Relaxed point defects in Ge3Te2Se (P3m1)

Each is one defect in a periodic cell, named by the atoms that it adds and removes. Nearby atoms may have rearranged, and its site needn't be the most stable one. Unless it was free, the lattice is the bulk crystal's, which may come from another functional.

One interstitial Ge atom (Ge28Se9Te18, charge +3, atomic moments summing to 0.7 μB), loosely relaxed in r2SCAN+rVV10:
55
Lattice="-12.2786 0 0 -6.1393 -10.6336 0 -6.1393 3.5445 10.5965" pbc="T T T"
Ge -12.268 -7.077 0.003
Ge -14.317 -3.564 0.004
Ge -10.23 -3.577 0.004
Ge -10.279 -10.604 0.062
Ge -8.255 -7.129 0.096
Se -15.851 -9.012 1.686
Se -6.157 -5.858 2.04
Se -12.214 -9.414 2.069
Se -8.417 -9.271 2.094
Se -14.26 -5.875 2.127
Se -10.25 -5.863 2.098
Se -8.13 -2.424 2.1
Se -4.098 -2.411 2.122
Se -12.337 -2.634 2.18
Ge -11.652 0.33 2.326
Ge -14.157 -8.207 3.337
Ge -10.348 -8.193 3.305
Ge -18.788 -8.076 3.28
Ge -16.364 -4.826 3.334
Ge -8.181 -4.771 3.31
Ge -10.215 -1.651 3.328
Ge -14.413 -1.388 3.327
Ge -6.112 -1.223 3.308
Ge -12.28 -4.893 3.402
Te -20.443 -7.105 5.544
Te -16.366 -7.093 5.468
Te -18.397 -3.52 5.484
Te -14.326 -3.481 5.471
Te -10.228 -3.542 5.51
Te -16.371 0.012 5.503
Te -8.22 0.001 5.468
Te -12.257 -7.071 5.59
Te -12.307 0.018 5.605
Ge -18.386 -5.91 6.942
Ge -14.383 -5.903 6.914
Ge -16.387 -2.366 6.942
Ge -8.166 -2.383 6.927
Ge -10.218 -5.979 6.983
Ge -12.281 -2.367 6.956
Ge -14.363 1.095 7.02
Ge -10.255 1.11 7.002
Ge -6.182 1.075 6.957
Te -20.422 -4.649 9.108
Te -18.403 -1.15 9.137
Te -10.212 -1.055 9.061
Te -16.323 2.412 9.134
Te -12.189 2.41 9.113
Te -16.367 -4.702 9.16
Te -14.316 -1.163 9.162
Te -8.17 2.421 9.221
Te -12.285 -4.703 9.251
Ge -12.216 -7.115 10.431
Ge -20.412 -7.032 10.583
Ge -10.195 -3.492 10.579
Ge -12.273 0.015 10.561

One interstitial Ge atom (Ge28Se9Te18, charge +1, atomic moments summing to 0.6 μB), relaxed in r2SCAN+rVV10:
55
Lattice="-12.2786 0 0 -6.1393 -10.6336 0 -6.1393 3.5445 10.5965" pbc="T T T"
Ge -14.315 -10.625 0.018
Ge -10.241 -10.622 0.022
Ge -12.283 -7.066 0.024
Ge -10.271 -3.494 0.031
Ge -12.28 -0.151 0.02
Ge -14.284 -3.491 0.057
Ge -8.208 -7.256 0.167
Ge -16.359 -7.244 0.165
Ge -6.136 -3.651 0.308
Se -16.341 -9.41 2.047
Se -8.201 -9.405 2.038
Se -6.133 -5.673 2.036
Se -12.276 -2.376 2.043
Se -12.269 -9.395 2.066
Se -14.319 -5.892 2.104
Se -10.226 -5.891 2.105
Se -8.17 -2.31 2.086
Se -4.108 -2.31 2.075
Ge -18.421 -8.251 3.182
Ge -14.316 -1.234 3.227
Ge -10.247 -1.232 3.23
Ge -6.138 -1.152 3.249
Ge -14.31 -8.299 3.269
Ge -10.246 -8.29 3.267
Ge -12.275 -4.782 3.284
Ge -16.343 -4.703 3.271
Ge -8.216 -4.688 3.273
Te -12.295 0.233 4.931
Te -20.435 -6.985 5.38
Te -16.392 -6.974 5.372
Te -16.377 0.023 5.438
Te -8.181 0.029 5.449
Te -12.268 -7.057 5.464
Te -18.418 -3.49 5.529
Te -14.323 -3.504 5.48
Te -10.221 -3.503 5.469
Ge -14.278 1.223 6.651
Ge -10.293 1.235 6.656
Ge -14.347 -5.941 6.887
Ge -10.203 -5.934 6.882
Ge -6.138 1.174 6.902
Ge -18.418 -5.947 6.966
Ge -16.373 -2.359 6.959
Ge -8.186 -2.353 6.958
Ge -12.273 -2.813 7.088
Ge -12.277 -0.323 7.695
Te -18.424 -1.125 9.149
Te -16.331 2.378 9.1
Te -8.221 2.371 9.108
Te -12.28 -4.78 9.226
Te -20.462 -4.684 9.174
Te -16.375 -4.681 9.165
Te -12.269 2.445 9.21
Te -14.337 -1.259 9.381
Te -10.211 -1.242 9.394

Se in place of one Ge atom (Ge26Se10Te18, charge +2), relaxed in r2SCAN+rVV10:
54
Lattice="-12.2786 0 0 -6.1393 -10.6336 0 -6.1393 3.5445 10.5965" pbc="T T T"
Ge -12.28 -7.094 0.029
Ge -8.191 -7.084 0.03
Ge -14.37 -3.58 0.038
Ge -6.11 -3.586 0.037
Ge -10.243 -3.581 0.05
Se -12.273 -9.471 2.079
Se -8.19 -9.482 2.076
Se -16.368 -9.435 2.073
Se -14.314 -5.87 2.077
Se -10.222 -5.89 2.095
Se -6.149 -5.888 2.073
Se -12.219 -2.324 2.081
Se -8.235 -2.33 2.071
Se -4.089 -2.335 2.214
Ge -18.413 -8.323 3.245
Ge -14.33 -8.303 3.243
Ge -6.217 -1.223 3.246
Ge -10.236 -8.344 3.266
Ge -16.386 -4.868 3.256
Ge -12.252 -4.734 3.277
Ge -8.207 -4.738 3.276
Ge -14.259 -1.224 3.25
Ge -10.229 -1.171 3.264
Te -16.361 -6.968 5.308
Te -12.478 -0.008 5.395
Te -7.977 -0.001 5.404
Te -20.47 -7.037 5.46
Te -12.262 -7.035 5.459
Te -18.407 -3.536 5.504
Te -14.324 -3.537 5.522
Te -10.233 -3.505 5.505
Te -16.356 0.071 5.536
Se -10.236 1.031 6.456
Ge -14.318 -5.956 6.923
Ge -18.418 -5.948 6.913
Ge -10.227 -5.894 6.923
Ge -8.157 -2.405 6.949
Ge -14.377 1.259 6.943
Ge -6.065 1.255 6.945
Ge -16.375 -2.379 6.953
Ge -12.301 -2.406 6.959
Te -20.44 -4.683 9.114
Te -12.3 -4.681 9.119
Te -10.233 -1.129 9.111
Te -12.259 2.355 9.129
Te -8.201 2.368 9.135
Te -16.37 -4.683 9.166
Te -18.446 -1.165 9.197
Te -14.312 -1.16 9.193
Te -16.373 2.36 9.164
Ge -10.23 -3.52 10.533
Ge -20.424 -7.1 10.559
Ge -16.371 -7.089 10.584
Ge -6.183 3.536 10.566

Se in place of one Ge atom (Ge26Se10Te18, charge +1, atomic moments summing to 0.7 μB), relaxed in r2SCAN+rVV10:
54
Lattice="-12.2786 0 0 -6.1393 -10.6336 0 -6.1393 3.5445 10.5965" pbc="T T T"
Ge -16.371 -7.131 0.03
Ge -12.268 -7.092 0.009
Ge -8.2 -7.087 0.009
Ge -10.24 -3.561 0.036
Ge -4.094 -0.031 0.006
Ge -14.37 -3.593 0.058
Ge -6.104 -3.598 0.055
Se -16.361 -9.437 2.073
Se -12.278 -9.422 2.067
Se -8.182 -9.429 2.064
Se -14.322 -5.896 2.082
Se -10.225 -5.883 2.089
Se -6.143 -5.903 2.08
Se -12.23 -2.322 2.085
Se -8.217 -2.326 2.077
Se -4.093 -2.179 2.107
Ge -14.282 -1.176 3.221
Ge -6.187 -1.173 3.218
Ge -18.394 -8.322 3.267
Ge -14.345 -8.305 3.269
Ge -10.236 -8.322 3.267
Ge -16.385 -4.849 3.306
Ge -12.265 -4.755 3.27
Ge -8.198 -4.754 3.272
Ge -10.229 -1.187 3.263
Te -16.363 -6.885 5.266
Te -12.441 -0.028 5.407
Te -8.025 -0.027 5.424
Te -20.46 -7.031 5.457
Te -12.269 -7.027 5.457
Te -18.409 -3.513 5.488
Te -14.326 -3.514 5.497
Te -10.232 -3.503 5.492
Te -16.365 0.067 5.526
Se -10.232 0.859 6.591
Ge -18.379 -5.93 6.88
Ge -14.356 -5.933 6.887
Ge -10.227 -5.892 6.919
Ge -8.161 -2.421 6.948
Ge -14.368 1.242 6.936
Ge -6.084 1.247 6.938
Ge -16.373 -2.398 6.965
Ge -12.303 -2.418 6.951
Te -20.444 -4.695 9.127
Te -16.369 -4.672 9.136
Te -12.297 -4.692 9.132
Te -12.244 2.338 9.122
Te -8.216 2.348 9.129
Te -16.372 2.38 9.146
Te -10.229 -1.216 9.202
Te -18.441 -1.146 9.189
Te -14.313 -1.143 9.186
Ge -14.273 3.522 10.547
Ge -6.194 3.523 10.554

Te in place of one Ge atom (Ge26Se9Te19, charge +2), relaxed in r2SCAN+rVV10:
54
Lattice="-12.2786 0 0 -6.1393 -10.6336 0 -6.1393 3.5445 10.5965" pbc="T T T"
Ge -10.233 -10.619 0.026
Ge -12.278 -7.087 0.024
Ge -8.196 -7.081 0.024
Ge -14.346 -3.58 0.037
Ge -10.239 -3.577 0.032
Ge -6.127 -3.583 0.037
Se -8.185 -9.45 2.068
Se -16.368 -9.398 2.053
Se -12.274 -9.445 2.067
Se -14.317 -5.88 2.086
Se -10.226 -5.895 2.085
Se -6.148 -5.889 2.081
Se -12.223 -2.331 2.071
Se -8.226 -2.333 2.057
Se -4.091 -2.322 2.154
Ge -18.425 -8.3 3.247
Ge -14.317 -8.29 3.244
Ge -16.384 -4.818 3.248
Ge -14.265 -1.211 3.21
Ge -10.228 -1.179 3.237
Ge -6.199 -1.211 3.205
Ge -10.234 -8.32 3.266
Ge -12.256 -4.758 3.276
Ge -8.208 -4.756 3.271
Te -16.36 -6.931 5.327
Te -12.51 -0.052 5.367
Te -7.945 -0.048 5.381
Te -20.468 -7.041 5.454
Te -12.262 -7.04 5.454
Te -18.406 -3.54 5.484
Te -14.332 -3.539 5.493
Te -10.234 -3.507 5.482
Te -16.366 0.055 5.515
Te -10.221 1.06 6.712
Ge -18.427 -5.931 6.911
Ge -14.306 -5.932 6.917
Ge -10.229 -5.901 6.911
Ge -16.375 -2.389 6.943
Ge -12.31 -2.43 6.942
Ge -8.156 -2.435 6.942
Ge -14.387 1.233 6.934
Ge -6.063 1.234 6.942
Te -20.446 -4.697 9.126
Te -12.296 -4.693 9.13
Te -10.229 -1.164 9.147
Te -16.372 -4.681 9.159
Te -18.435 -1.156 9.172
Te -14.317 -1.153 9.168
Te -16.374 2.372 9.164
Te -12.268 2.371 9.176
Te -8.194 2.379 9.172
Ge -10.234 -3.583 10.567
Ge -14.314 3.535 10.586
Ge -6.154 3.539 10.59

Te in place of one Ge atom (Ge26Se9Te19, charge +1, atomic moments summing to 0.6 μB), loosely relaxed in r2SCAN+rVV10:
54
Lattice="-12.2786 0 0 -6.1393 -10.6336 0 -6.1393 3.5445 10.5965" pbc="T T T"
Ge -10.239 -3.556 0.026
Ge -4.095 -0.019 0.038
Ge -16.371 -7.182 0.066
Ge -14.356 -3.606 0.069
Ge -6.117 -3.611 0.07
Se -16.364 -9.433 2.07
Se -12.276 -9.416 2.058
Se -8.182 -9.418 2.058
Se -14.315 -5.891 2.074
Se -10.226 -5.893 2.086
Se -6.147 -5.893 2.071
Se -12.23 -2.327 2.078
Se -8.213 -2.33 2.069
Se -4.094 -2.195 2.063
Ge -14.287 -1.176 3.19
Ge -6.172 -1.174 3.187
Ge -18.409 -8.307 3.26
Ge -14.334 -8.298 3.258
Ge -10.235 -8.315 3.266
Ge -16.38 -4.804 3.274
Ge -12.265 -4.767 3.269
Ge -8.198 -4.765 3.268
Ge -10.227 -1.203 3.26
Te -16.364 -6.84 5.237
Te -12.483 -0.05 5.372
Te -7.983 -0.045 5.39
Te -20.463 -7.037 5.452
Te -12.267 -7.034 5.452
Te -18.409 -3.521 5.479
Te -14.333 -3.517 5.478
Te -10.231 -3.501 5.478
Te -16.37 0.05 5.504
Te -10.223 0.985 6.818
Ge -18.386 -5.926 6.878
Ge -14.35 -5.923 6.878
Ge -10.227 -5.893 6.913
Ge -12.31 -2.426 6.939
Ge -8.16 -2.431 6.942
Ge -14.379 1.219 6.929
Ge -6.076 1.229 6.934
Ge -16.375 -2.408 6.96
Te -20.45 -4.703 9.133
Te -16.372 -4.677 9.129
Te -12.29 -4.7 9.137
Te -18.435 -1.139 9.171
Te -14.317 -1.136 9.17
Te -12.252 2.348 9.171
Te -16.374 2.387 9.157
Te -8.211 2.352 9.164
Te -10.229 -1.263 9.253
Ge -18.406 -3.542 10.593
Ge -14.342 -3.54 10.591
Ge -14.305 3.53 10.572
Ge -6.165 3.531 10.573
